Relaxed crystal structures

NiWO4 (P21/c), relaxed in r2SCAN+U:
{"group": "P2_1/c", "cell": {"a": 6.024, "b": 4.683, "c": 5.539, "beta": 123.03}, "sites": [["Ni", "2a", 0, 0, 0], ["W", "2b", 0.5, 0, 0], ["O", "4e", 0.177, 0.312, 0.3017], ["O", "4e", 0.6367, 0.2877, 0.3095]]}

NiGaO(AsO4) (C2/c), relaxed in r2SCAN+U:
{"group": "C2/c", "cell": {"a": 7.731, "b": 7.772, "c": 7.268, "beta": 123.44}, "sites": [["Ni", "4a", 0, 0, 0], ["Ga", "4c", 0.25, 0.25, 0], ["As", "4e", 0, 0.3702, 0.25], ["O", "4e", 0, 0.8495, 0.25], ["O", "8f", 0.2993, -0.0034, 0.0734], ["O", "8f", 0.0885, 0.237, 0.1378]]}
